Relaxed crystal structures

La6MoO12 (R-3), relaxed in r2SCAN:
{"group": "R-3", "cell": {"a": 10.294, "c": 9.939}, "sites": [["La", "18f", 0.0482, 0.2566, 0.6486], ["Mo", "3a", 0, 0, 0], ["O", "18f", 0.0375, 0.2277, 0.4046], ["O", "18f", 0.0403, 0.1754, 0.8939]]}
